Relaxed structures from a DFT study of an adlayer of NH on Rh(111)

They can include metastable forms and reference structures, such as a clean host or a free molecule. Learned potentials proposed many of the starting structures, and made any amorphous part.

A slab (H13N13Rh64), relaxed in rev-vdW-DF2 with the first 32 atoms held:
90
Lattice="10.7803 0 0 -5.3901 9.336 0 0 0 22.5" pbc="T T F"
Rh 0 1.556 6
Rh 2.695 1.556 6
Rh 5.39 1.556 6
Rh 8.085 1.556 6
Rh -1.347 3.89 6
Rh 1.347 3.89 6
Rh 4.043 3.89 6
Rh 6.738 3.89 6
Rh -2.695 6.224 6
Rh 0 6.224 6
Rh 2.695 6.224 6
Rh 5.39 6.224 6
Rh -4.043 8.558 6
Rh -1.348 8.558 6
Rh 1.348 8.558 6
Rh 4.043 8.558 6
Rh 1.347 0.778 8.2
Rh 4.043 0.778 8.2
Rh 6.738 0.778 8.2
Rh 9.433 0.778 8.2
Rh 0 3.112 8.2
Rh 2.695 3.112 8.2
Rh 5.39 3.112 8.2
Rh 8.085 3.112 8.2
Rh -1.347 5.446 8.2
Rh 1.347 5.446 8.2
Rh 4.043 5.446 8.2
Rh 6.738 5.446 8.2
Rh -2.695 7.78 8.2
Rh 0 7.78 8.2
Rh 2.695 7.78 8.2
Rh 5.39 7.78 8.2
Rh -4.039 7.002 10.33
Rh 5.395 0.001 10.373
Rh 8.082 0.004 10.372
Rh 1.349 2.345 10.374
Rh 4.046 2.33 10.379
Rh 6.74 2.333 10.428
Rh 9.429 2.332 10.377
Rh 0.012 4.67 10.39
Rh 2.688 4.672 10.391
Rh 5.392 4.662 10.373
Rh 8.088 4.66 10.372
Rh -1.323 6.99 10.367
Rh 1.352 6.989 10.399
Rh 4.028 6.995 10.361
Rh -5.373 9.329 10.352
Rh -2.709 9.327 10.35
Rh 5.402 6.269 12.546
Rh 0.02 1.531 12.595
Rh 2.662 1.53 12.594
Rh -1.334 3.911 12.597
Rh 4.017 3.911 12.594
Rh -2.719 6.266 12.552
Rh 1.341 8.549 12.598
Rh -1.396 8.567 12.562
Rh 4.079 8.567 12.559
Rh -4.049 8.575 12.682
Rh 5.359 1.555 12.886
Rh 8.11 1.552 12.893
Rh 1.338 3.873 12.861
Rh 6.731 3.94 12.916
Rh -0.065 6.281 12.938
Rh 2.739 6.279 12.932
N 6.729 5.666 13.844
N 6.732 0.641 13.932
N 3.888 0.689 13.864
N 9.584 0.682 13.867
N 1.342 2.184 13.87
N 5.246 3.198 13.941
N 8.217 3.198 13.942
N 2.803 4.606 13.949
N -1.578 7.135 13.864
N 4.253 7.13 13.856
N -0.122 4.607 13.954
N 1.34 7.168 13.979
N -4.066 8.427 14.578
H 6.728 5.971 14.831
H 4.532 7.279 14.842
H 3.761 0.574 14.881
H 9.743 0.554 14.877
H 1.338 2.114 14.901
H -1.853 7.281 14.851
H 1.457 0.033 15.006
H 6.73 0.513 14.955
H 5.129 3.252 14.963
H 8.34 3.256 14.963
H -0.222 4.507 14.976
H 2.901 4.511 14.971
H 1.343 7.325 14.998

A slab (H13N13Rh64), relaxed in rev-vdW-DF2 with the first 32 atoms held:
90
Lattice="10.7803 0 0 -5.3901 9.336 0 0 0 22.5" pbc="T T F"
Rh 0 1.556 6
Rh 2.695 1.556 6
Rh 5.39 1.556 6
Rh 8.085 1.556 6
Rh -1.347 3.89 6
Rh 1.347 3.89 6
Rh 4.043 3.89 6
Rh 6.738 3.89 6
Rh -2.695 6.224 6
Rh 0 6.224 6
Rh 2.695 6.224 6
Rh 5.39 6.224 6
Rh -4.043 8.558 6
Rh -1.348 8.558 6
Rh 1.348 8.558 6
Rh 4.043 8.558 6
Rh 1.347 0.778 8.2
Rh 4.043 0.778 8.2
Rh 6.738 0.778 8.2
Rh 9.433 0.778 8.2
Rh 0 3.112 8.2
Rh 2.695 3.112 8.2
Rh 5.39 3.112 8.2
Rh 8.085 3.112 8.2
Rh -1.347 5.446 8.2
Rh 1.347 5.446 8.2
Rh 4.043 5.446 8.2
Rh 6.738 5.446 8.2
Rh -2.695 7.78 8.2
Rh 0 7.78 8.2
Rh 2.695 7.78 8.2
Rh 5.39 7.78 8.2
Rh 1.353 2.331 10.339
Rh 9.427 2.331 10.338
Rh -0.001 4.675 10.338
Rh 0.005 0.011 10.356
Rh 8.082 0.001 10.386
Rh 4.048 2.327 10.386
Rh 6.736 2.329 10.387
Rh -2.683 4.661 10.356
Rh 2.688 4.658 10.356
Rh 5.391 4.676 10.374
Rh -1.344 7.006 10.387
Rh 1.346 7.004 10.386
Rh 4.049 6.998 10.373
Rh 6.731 6.997 10.374
Rh -2.687 9.335 10.386
Rh 0.005 9.333 10.378
Rh -0.004 1.52 12.612
Rh -1.372 3.904 12.619
Rh 1.376 3.912 12.611
Rh 4.051 3.971 12.614
Rh 6.728 3.965 12.612
Rh -2.766 6.195 12.612
Rh 2.765 6.199 12.609
Rh -4.108 8.51 12.614
Rh 4.1 8.51 12.609
Rh 2.686 1.561 12.763
Rh 5.388 1.601 12.764
Rh 8.09 1.559 12.777
Rh 0 6.218 12.777
Rh -1.388 8.538 12.764
Rh 1.382 8.538 12.768
Rh 5.393 6.223 13.508
N -1.304 2.355 13.83
N 1.303 2.36 13.814
N 0.004 4.62 13.83
N 5.386 0.002 13.898
N 4.025 2.481 13.851
N 6.746 2.479 13.857
N -1.469 6.922 13.857
N 1.47 6.92 13.857
N -2.831 9.278 13.851
N 2.827 9.271 13.857
N 3.786 5.304 14.041
N 6.994 5.298 14.042
N 5.385 8.073 14.041
H 1.274 2.377 14.845
H 5.383 0.004 14.933
H -1.276 2.367 14.861
H 4.035 2.519 14.883
H 6.727 2.522 14.889
H 0.007 4.589 14.861
H -1.515 6.917 14.889
H 1.516 6.914 14.889
H 2.855 9.234 14.889
H -2.86 9.25 14.883
H 3.387 5.074 14.962
H 7.394 5.067 14.962
H 5.384 8.534 14.962

A slab (H13N13Rh64), relaxed in rev-vdW-DF2 with the first 32 atoms held:
90
Lattice="10.7803 0 0 -5.3901 9.336 0 0 0 22.5" pbc="T T F"
Rh 0 1.556 6
Rh 2.695 1.556 6
Rh 5.39 1.556 6
Rh 8.085 1.556 6
Rh -1.347 3.89 6
Rh 1.347 3.89 6
Rh 4.043 3.89 6
Rh 6.738 3.89 6
Rh -2.695 6.224 6
Rh 0 6.224 6
Rh 2.695 6.224 6
Rh 5.39 6.224 6
Rh -4.043 8.558 6
Rh -1.348 8.558 6
Rh 1.348 8.558 6
Rh 4.043 8.558 6
Rh 1.347 0.778 8.2
Rh 4.043 0.778 8.2
Rh 6.738 0.778 8.2
Rh 9.433 0.778 8.2
Rh 0 3.112 8.2
Rh 2.695 3.112 8.2
Rh 5.39 3.112 8.2
Rh 8.085 3.112 8.2
Rh -1.347 5.446 8.2
Rh 1.347 5.446 8.2
Rh 4.043 5.446 8.2
Rh 6.738 5.446 8.2
Rh -2.695 7.78 8.2
Rh 0 7.78 8.2
Rh 2.695 7.78 8.2
Rh 5.39 7.78 8.2
Rh -4.04 7.001 10.339
Rh 5.406 0.009 10.363
Rh 8.073 0.007 10.364
Rh -1.336 2.34 10.376
Rh 1.349 2.337 10.392
Rh 4.032 2.34 10.376
Rh 6.738 2.316 10.363
Rh -2.693 4.669 10.377
Rh 0.004 4.666 10.393
Rh 2.693 4.665 10.392
Rh 5.391 4.669 10.378
Rh -1.347 7 10.377
Rh 1.348 6.989 10.376
Rh 4.046 6.999 10.377
Rh -5.385 9.334 10.377
Rh -2.695 9.335 10.378
Rh 6.733 3.918 12.585
Rh -2.762 6.263 12.606
Rh 5.446 6.26 12.607
Rh -4.046 8.492 12.606
Rh -1.374 8.548 12.585
Rh 4.06 8.548 12.585
Rh 5.44 1.527 12.677
Rh 8.028 1.529 12.67
Rh 1.342 8.62 12.67
Rh -0.015 1.52 12.777
Rh 2.703 1.518 12.776
Rh -1.396 3.906 12.783
Rh 1.341 3.893 12.762
Rh 4.08 3.902 12.776
Rh -0.039 6.258 12.783
Rh 2.719 6.255 12.777
N 4.103 0.704 13.845
N 9.364 0.705 13.843
N 5.485 3.097 13.845
N 7.981 3.096 13.847
N -0.039 7.878 13.847
N 2.724 7.876 13.844
N 1.343 0.624 13.873
N -0.026 3.103 13.899
N 2.712 3.102 13.897
N -1.493 5.53 13.877
N 1.342 5.473 13.899
N 4.174 5.526 13.873
N 6.73 7.006 13.896
H 1.344 0.572 14.902
H 4.1 0.651 14.874
H 9.364 0.654 14.872
H -0.009 3.107 14.931
H 2.701 3.108 14.929
H 5.529 3.125 14.874
H 7.936 3.121 14.876
H 1.347 5.456 14.93
H -1.537 5.555 14.907
H 4.218 5.552 14.903
H 6.727 7.009 14.926
H -0.083 7.904 14.876
H 2.769 7.902 14.872

A slab (H14N14Rh64), relaxed in rev-vdW-DF2 with the first 32 atoms held:
92
Lattice="10.7803 0 0 -5.3901 9.336 0 0 0 22.5" pbc="T T F"
Rh 0 1.556 6
Rh 2.695 1.556 6
Rh 5.39 1.556 6
Rh 8.085 1.556 6
Rh -1.347 3.89 6
Rh 1.347 3.89 6
Rh 4.043 3.89 6
Rh 6.738 3.89 6
Rh -2.695 6.224 6
Rh 0 6.224 6
Rh 2.695 6.224 6
Rh 5.39 6.224 6
Rh -4.043 8.558 6
Rh -1.348 8.558 6
Rh 1.348 8.558 6
Rh 4.043 8.558 6
Rh 1.347 0.778 8.2
Rh 4.043 0.778 8.2
Rh 6.738 0.778 8.2
Rh 9.433 0.778 8.2
Rh 0 3.112 8.2
Rh 2.695 3.112 8.2
Rh 5.39 3.112 8.2
Rh 8.085 3.112 8.2
Rh -1.347 5.446 8.2
Rh 1.347 5.446 8.2
Rh 4.043 5.446 8.2
Rh 6.738 5.446 8.2
Rh -2.695 7.78 8.2
Rh 0 7.78 8.2
Rh 2.695 7.78 8.2
Rh 5.39 7.78 8.2
Rh -4.04 7 10.338
Rh 5.401 0.007 10.367
Rh 8.078 0.004 10.368
Rh -1.347 2.332 10.389
Rh 1.349 2.336 10.378
Rh 4.043 2.334 10.387
Rh 6.737 2.321 10.367
Rh 0.004 4.666 10.379
Rh 2.694 4.666 10.378
Rh 5.394 4.666 10.373
Rh 8.083 4.666 10.373
Rh -1.347 7.005 10.373
Rh 1.35 7.002 10.389
Rh 4.046 7.002 10.373
Rh -5.388 9.333 10.373
Rh -2.692 9.333 10.373
Rh 6.734 3.935 12.591
Rh -2.764 6.264 12.598
Rh 5.452 6.261 12.598
Rh -4.044 8.486 12.598
Rh -1.388 8.539 12.591
Rh 4.078 8.537 12.591
Rh 0.012 1.527 12.738
Rh 2.68 1.526 12.74
Rh -1.374 3.921 12.74
Rh 1.343 3.892 12.723
Rh 4.061 3.918 12.74
Rh -0.04 6.231 12.74
Rh 2.727 6.228 12.738
Rh 5.376 1.564 12.82
Rh 8.094 1.564 12.817
Rh 1.345 8.546 12.817
N 1.345 0.629 13.85
N 3.99 0.676 13.866
N 9.481 0.677 13.863
N 6.736 0.779 13.945
N -0.016 3.107 13.87
N 2.703 3.107 13.871
N 5.452 3.208 13.866
N 8.017 3.208 13.866
N -1.485 5.525 13.85
N 1.344 5.462 13.87
N 4.17 5.523 13.85
N 6.732 7.005 13.894
N -0.118 7.791 13.866
N 2.807 7.789 13.863
H 1.345 0.613 14.881
H 3.949 0.625 14.895
H 9.523 0.627 14.893
H 0.004 3.117 14.902
H 2.688 3.117 14.902
H 5.476 3.27 14.895
H 7.995 3.271 14.895
H 1.346 5.441 14.902
H -1.499 5.533 14.882
H 4.184 5.531 14.881
H 6.729 7.007 14.925
H -0.182 7.779 14.895
H 2.871 7.778 14.893
H 6.737 0.778 14.976

A slab (H14N14Rh64), relaxed in rev-vdW-DF2 with the first 32 atoms held:
92
Lattice="10.7803 0 0 -5.3901 9.336 0 0 0 22.5" pbc="T T F"
Rh 0 1.556 6
Rh 2.695 1.556 6
Rh 5.39 1.556 6
Rh 8.085 1.556 6
Rh -1.347 3.89 6
Rh 1.347 3.89 6
Rh 4.043 3.89 6
Rh 6.738 3.89 6
Rh -2.695 6.224 6
Rh 0 6.224 6
Rh 2.695 6.224 6
Rh 5.39 6.224 6
Rh -4.043 8.558 6
Rh -1.348 8.558 6
Rh 1.348 8.558 6
Rh 4.043 8.558 6
Rh 1.347 0.778 8.2
Rh 4.043 0.778 8.2
Rh 6.738 0.778 8.2
Rh 9.433 0.778 8.2
Rh 0 3.112 8.2
Rh 2.695 3.112 8.2
Rh 5.39 3.112 8.2
Rh 8.085 3.112 8.2
Rh -1.347 5.446 8.2
Rh 1.347 5.446 8.2
Rh 4.043 5.446 8.2
Rh 6.738 5.446 8.2
Rh -2.695 7.78 8.2
Rh 0 7.78 8.2
Rh 2.695 7.78 8.2
Rh 5.39 7.78 8.2
Rh 5.392 -0.001 10.39
Rh -1.337 2.332 10.367
Rh 1.343 2.337 10.37
Rh 4.046 2.334 10.371
Rh 6.737 2.321 10.361
Rh 0.006 4.66 10.367
Rh 2.707 4.677 10.362
Rh 5.401 4.671 10.38
Rh 8.07 4.677 10.357
Rh -1.337 7.009 10.361
Rh 1.35 7.004 10.387
Rh 4.033 7.008 10.379
Rh 6.74 6.991 10.38
Rh -2.693 9.333 10.371
Rh 2.695 9.333 10.387
Rh 5.388 9.322 10.362
Rh -0.009 1.627 12.61
Rh -1.313 3.87 12.586
Rh 1.281 3.862 12.61
Rh 6.764 3.956 12.631
Rh -2.739 6.168 12.632
Rh 5.441 6.194 12.631
Rh 2.682 1.563 12.691
Rh 8.091 1.592 12.727
Rh 4.027 3.894 12.726
Rh -0.028 6.201 12.727
Rh -4.054 8.569 12.726
Rh 5.394 1.591 12.753
Rh 2.695 6.198 12.802
Rh -1.377 8.536 12.753
Rh 1.349 8.557 12.758
Rh 4.064 8.571 12.802
N 1.29 0.846 13.832
N 2.607 3.128 13.832
N 8.121 3.202 13.827
N -1.407 5.369 13.827
N 4.016 0.793 13.871
N 6.752 0.804 13.88
N 9.492 0.882 13.869
N 5.452 3.204 13.857
N 1.287 5.343 13.869
N 4.138 5.447 13.869
N -2.744 7.68 13.857
N 5.437 7.696 13.87
N -0.015 7.754 13.88
N 2.694 7.781 13.92
H 3.975 0.817 14.902
H 6.763 0.816 14.911
H 1.3 0.868 14.862
H 9.502 0.941 14.898
H 2.593 3.109 14.862
H 5.452 3.204 14.888
H 8.143 3.207 14.857
H -1.401 5.348 14.857
H 1.241 5.305 14.899
H 4.172 5.42 14.899
H -2.744 7.68 14.889
H -0.02 7.739 14.911
H 5.477 7.681 14.899
H 2.662 7.799 14.951

A slab (H14N14Rh64), relaxed in rev-vdW-DF2 with the first 32 atoms held:
92
Lattice="10.7803 0 0 -5.3901 9.336 0 0 0 22.5" pbc="T T F"
Rh 0 1.556 6
Rh 2.695 1.556 6
Rh 5.39 1.556 6
Rh 8.085 1.556 6
Rh -1.347 3.89 6
Rh 1.347 3.89 6
Rh 4.043 3.89 6
Rh 6.738 3.89 6
Rh -2.695 6.224 6
Rh 0 6.224 6
Rh 2.695 6.224 6
Rh 5.39 6.224 6
Rh -4.043 8.558 6
Rh -1.348 8.558 6
Rh 1.348 8.558 6
Rh 4.043 8.558 6
Rh 1.347 0.778 8.2
Rh 4.043 0.778 8.2
Rh 6.738 0.778 8.2
Rh 9.433 0.778 8.2
Rh 0 3.112 8.2
Rh 2.695 3.112 8.2
Rh 5.39 3.112 8.2
Rh 8.085 3.112 8.2
Rh -1.347 5.446 8.2
Rh 1.347 5.446 8.2
Rh 4.043 5.446 8.2
Rh 6.738 5.446 8.2
Rh -2.695 7.78 8.2
Rh 0 7.78 8.2
Rh 2.695 7.78 8.2
Rh 5.39 7.78 8.2
Rh 5.39 -0.001 10.393
Rh 1.35 2.334 10.371
Rh 4.044 2.333 10.374
Rh 6.745 2.322 10.358
Rh 9.428 2.334 10.365
Rh -2.691 4.665 10.352
Rh 0.011 4.675 10.369
Rh 2.696 4.668 10.39
Rh 5.387 4.677 10.359
Rh -1.336 7.009 10.37
Rh 1.344 7 10.413
Rh 4.027 7.004 10.37
Rh 6.741 6.993 10.362
Rh -2.693 9.335 10.371
Rh 2.689 9.318 10.369
Rh 5.39 9.332 10.363
Rh 6.784 3.921 12.503
Rh 8.086 1.614 12.606
Rh -1.452 3.865 12.601
Rh -2.772 6.154 12.601
Rh 5.44 6.202 12.606
Rh -0.023 1.563 12.683
Rh 2.704 1.565 12.709
Rh 5.424 1.608 12.744
Rh 4.102 3.897 12.738
Rh -4.051 8.544 12.682
Rh 1.316 3.893 12.757
Rh 2.697 6.206 12.8
Rh -1.363 8.535 12.758
Rh 1.329 8.572 12.806
Rh 4.035 8.558 12.768
Rh -0.09 6.176 12.854
N 1.332 0.774 13.832
N 9.381 0.855 13.842
N -0.131 3.126 13.824
N -2.752 7.667 13.824
N 5.429 7.704 13.841
N 4.054 0.799 13.87
N 6.806 0.877 13.871
N 2.717 3.118 13.868
N 5.586 3.229 13.86
N -1.57 5.323 13.882
N 1.327 5.42 13.939
N 4.161 5.459 13.866
N -0.037 7.778 13.942
N 2.697 7.782 13.918
H 1.324 0.768 14.863
H 4.014 0.821 14.902
H 6.818 0.928 14.9
H 9.391 0.911 14.871
H -0.162 3.103 14.854
H 2.718 3.072 14.9
H 5.564 3.22 14.89
H -1.644 5.28 14.908
H 4.208 5.442 14.895
H -2.788 7.648 14.854
H 5.482 7.686 14.87
H 2.716 7.79 14.949
H 1.353 5.359 14.969
H -0.076 7.826 14.972

A slab (H14N14Rh64), relaxed in rev-vdW-DF2 with the first 32 atoms held:
92
Lattice="10.7803 0 0 -5.3901 9.336 0 0 0 22.5" pbc="T T F"
Rh 0 1.556 6
Rh 2.695 1.556 6
Rh 5.39 1.556 6
Rh 8.085 1.556 6
Rh -1.347 3.89 6
Rh 1.347 3.89 6
Rh 4.043 3.89 6
Rh 6.738 3.89 6
Rh -2.695 6.224 6
Rh 0 6.224 6
Rh 2.695 6.224 6
Rh 5.39 6.224 6
Rh -4.043 8.558 6
Rh -1.348 8.558 6
Rh 1.348 8.558 6
Rh 4.043 8.558 6
Rh 1.347 0.778 8.2
Rh 4.043 0.778 8.2
Rh 6.738 0.778 8.2
Rh 9.433 0.778 8.2
Rh 0 3.112 8.2
Rh 2.695 3.112 8.2
Rh 5.39 3.112 8.2
Rh 8.085 3.112 8.2
Rh -1.347 5.446 8.2
Rh 1.347 5.446 8.2
Rh 4.043 5.446 8.2
Rh 6.738 5.446 8.2
Rh -2.695 7.78 8.2
Rh 0 7.78 8.2
Rh 2.695 7.78 8.2
Rh 5.39 7.78 8.2
Rh -1.338 2.336 10.369
Rh 1.343 2.333 10.369
Rh 4.045 2.322 10.362
Rh 6.739 2.334 10.369
Rh 0.002 4.659 10.366
Rh 2.715 4.679 10.356
Rh 5.386 4.672 10.382
Rh 8.078 4.675 10.365
Rh -4.031 7.008 10.375
Rh -1.345 7.003 10.385
Rh 1.34 7.009 10.363
Rh 4.047 6.993 10.381
Rh -2.691 9.333 10.387
Rh 0 9.334 10.389
Rh 2.698 9.334 10.37
Rh 5.393 9.322 10.362
Rh -0.001 1.625 12.609
Rh -1.288 3.859 12.613
Rh 1.304 3.869 12.585
Rh 4.008 3.958 12.633
Rh 2.736 6.168 12.639
Rh 5.334 6.197 12.625
Rh 2.678 1.594 12.731
Rh 8.089 1.563 12.688
Rh 6.745 3.896 12.726
Rh 0.023 6.199 12.723
Rh 1.371 8.536 12.748
Rh 4.046 8.568 12.728
Rh 5.376 1.593 12.752
Rh -2.699 6.2 12.796
Rh -4.072 8.575 12.804
Rh -1.356 8.558 12.757
N 9.48 0.846 13.831
N 8.164 3.126 13.832
N 2.65 3.204 13.829
N 1.4 5.369 13.827
N 4.02 0.804 13.88
N 6.756 0.793 13.868
N 1.278 0.884 13.873
N 5.321 3.205 13.857
N -1.293 5.344 13.867
N 6.636 5.451 13.866
N 2.736 7.682 13.86
N 5.337 7.695 13.869
N -2.699 7.781 13.919
N 0.009 7.753 13.876
H 4.015 0.815 14.911
H 6.802 0.817 14.899
H 1.27 0.941 14.902
H 9.47 0.87 14.861
H 8.176 3.104 14.862
H 2.629 3.209 14.858
H 5.324 3.203 14.889
H -1.249 5.31 14.896
H 1.389 5.35 14.857
H 6.605 5.425 14.895
H 0.017 7.739 14.907
H 2.736 7.689 14.892
H 5.299 7.678 14.899
H -2.664 7.796 14.95

A slab (H16N16Rh64), relaxed in rev-vdW-DF2 with the first 32 atoms held:
96
Lattice="10.7803 0 0 -5.3901 9.336 0 0 0 22.5" pbc="T T F"
Rh 0 1.556 6
Rh 2.695 1.556 6
Rh 5.39 1.556 6
Rh 8.085 1.556 6
Rh -1.347 3.89 6
Rh 1.347 3.89 6
Rh 4.043 3.89 6
Rh 6.738 3.89 6
Rh -2.695 6.224 6
Rh 0 6.224 6
Rh 2.695 6.224 6
Rh 5.39 6.224 6
Rh -4.043 8.558 6
Rh -1.348 8.558 6
Rh 1.348 8.558 6
Rh 4.043 8.558 6
Rh 1.347 0.778 8.2
Rh 4.043 0.778 8.2
Rh 6.738 0.778 8.2
Rh 9.433 0.778 8.2
Rh 0 3.112 8.2
Rh 2.695 3.112 8.2
Rh 5.39 3.112 8.2
Rh 8.085 3.112 8.2
Rh -1.347 5.446 8.2
Rh 1.347 5.446 8.2
Rh 4.043 5.446 8.2
Rh 6.738 5.446 8.2
Rh -2.695 7.78 8.2
Rh 0 7.78 8.2
Rh 2.695 7.78 8.2
Rh 5.39 7.78 8.2
Rh -1.344 2.332 10.367
Rh 1.351 2.332 10.367
Rh 4.046 2.332 10.367
Rh 6.741 2.332 10.367
Rh -2.692 4.666 10.367
Rh 0.003 4.666 10.367
Rh 2.698 4.666 10.367
Rh 5.393 4.666 10.367
Rh -4.04 7 10.367
Rh -1.344 7 10.367
Rh 1.351 7 10.367
Rh 4.046 7 10.367
Rh -5.387 9.334 10.367
Rh -2.692 9.334 10.367
Rh 0.003 9.334 10.367
Rh 2.698 9.334 10.367
Rh 0.002 1.555 12.711
Rh 2.697 1.555 12.711
Rh 5.392 1.555 12.711
Rh 8.087 1.555 12.711
Rh -1.346 3.889 12.711
Rh 1.349 3.889 12.711
Rh 4.044 3.889 12.711
Rh 6.739 3.889 12.711
Rh -2.694 6.223 12.711
Rh 0.002 6.223 12.711
Rh 2.697 6.223 12.711
Rh 5.392 6.223 12.711
Rh -4.041 8.557 12.711
Rh -1.346 8.557 12.711
Rh 1.349 8.557 12.711
Rh 4.044 8.557 12.711
N 1.349 0.777 13.858
N 4.044 0.777 13.858
N 6.74 0.777 13.858
N 9.434 0.777 13.858
N 0.002 3.111 13.858
N 2.697 3.111 13.858
N 5.392 3.111 13.858
N 8.087 3.111 13.858
N -1.346 5.445 13.858
N 1.349 5.445 13.858
N 4.044 5.445 13.858
N 6.739 5.445 13.858
N -2.693 7.779 13.858
N 0.002 7.779 13.858
N 2.697 7.779 13.858
N 5.392 7.779 13.858
H 1.349 0.778 14.89
H 4.044 0.777 14.89
H 6.739 0.778 14.89
H 9.434 0.778 14.89
H 0.001 3.111 14.89
H 2.696 3.112 14.89
H 5.391 3.111 14.89
H 8.086 3.112 14.89
H -1.346 5.445 14.89
H 1.349 5.446 14.89
H 4.044 5.446 14.89
H 6.739 5.446 14.89
H -2.694 7.779 14.89
H 0.001 7.78 14.89
H 2.696 7.779 14.89
H 5.391 7.78 14.89

A slab (H16N16Rh64), relaxed in rev-vdW-DF2 with the first 32 atoms held:
96
Lattice="10.7803 0 0 -5.3901 9.336 0 0 0 22.5" pbc="T T F"
Rh 0 1.556 6
Rh 2.695 1.556 6
Rh 5.39 1.556 6
Rh 8.085 1.556 6
Rh -1.347 3.89 6
Rh 1.347 3.89 6
Rh 4.043 3.89 6
Rh 6.738 3.89 6
Rh -2.695 6.224 6
Rh 0 6.224 6
Rh 2.695 6.224 6
Rh 5.39 6.224 6
Rh -4.043 8.558 6
Rh -1.348 8.558 6
Rh 1.348 8.558 6
Rh 4.043 8.558 6
Rh 1.347 0.778 8.2
Rh 4.043 0.778 8.2
Rh 6.738 0.778 8.2
Rh 9.433 0.778 8.2
Rh 0 3.112 8.2
Rh 2.695 3.112 8.2
Rh 5.39 3.112 8.2
Rh 8.085 3.112 8.2
Rh -1.347 5.446 8.2
Rh 1.347 5.446 8.2
Rh 4.043 5.446 8.2
Rh 6.738 5.446 8.2
Rh -2.695 7.78 8.2
Rh 0 7.78 8.2
Rh 2.695 7.78 8.2
Rh 5.39 7.78 8.2
Rh 5.384 4.671 10.341
Rh 2.696 0 10.365
Rh 8.088 0.002 10.381
Rh 10.779 -0.001 10.365
Rh -1.346 2.333 10.409
Rh 1.348 2.335 10.365
Rh 4.042 2.332 10.362
Rh 6.748 2.326 10.361
Rh -2.683 4.663 10.361
Rh 0 4.665 10.381
Rh 2.692 4.671 10.367
Rh -4.041 7.003 10.362
Rh -1.342 7.001 10.364
Rh 1.347 7.002 10.378
Rh 4.039 7.003 10.367
Rh 0.004 9.332 10.364
Rh 6.731 3.894 12.494
Rh -0.01 1.562 12.704
Rh 2.695 1.56 12.702
Rh 5.395 1.562 12.694
Rh 1.337 3.898 12.693
Rh 4.054 3.886 12.733
Rh -2.698 6.217 12.694
Rh -0.016 6.205 12.726
Rh 2.693 6.225 12.728
Rh 5.399 6.216 12.733
Rh -4.047 8.556 12.702
Rh -1.348 8.559 12.704
Rh 1.356 8.582 12.726
Rh 4.03 8.564 12.693
Rh 8.063 1.652 12.858
Rh -1.441 3.861 12.857
N 1.347 0.778 13.845
N 4.045 0.787 13.846
N 2.689 3.115 13.849
N 5.481 3.139 13.787
N 6.76 5.354 13.787
N -2.702 7.773 13.846
N 0 7.78 13.847
N 5.385 7.784 13.849
N 6.701 0.783 13.899
N 9.438 0.768 13.859
N 0.011 3.113 13.859
N 1.342 5.439 13.865
N 4.045 5.444 13.876
N -1.37 5.476 13.898
N 2.698 7.788 13.865
N 8.202 3.045 14.331
H 5.658 3.162 14.803
H 6.828 5.189 14.802
H 9.49 0.733 14.891
H 1.353 0.774 14.877
H 4.047 0.796 14.878
H 6.631 0.798 14.927
H 0.068 3.085 14.89
H 2.688 3.108 14.881
H 1.336 5.42 14.896
H 4.05 5.442 14.906
H -1.418 5.528 14.926
H -2.708 7.767 14.878
H -0.012 7.787 14.879
H 2.712 7.803 14.896
H 5.39 7.789 14.881
H 8.886 2.65 15.016
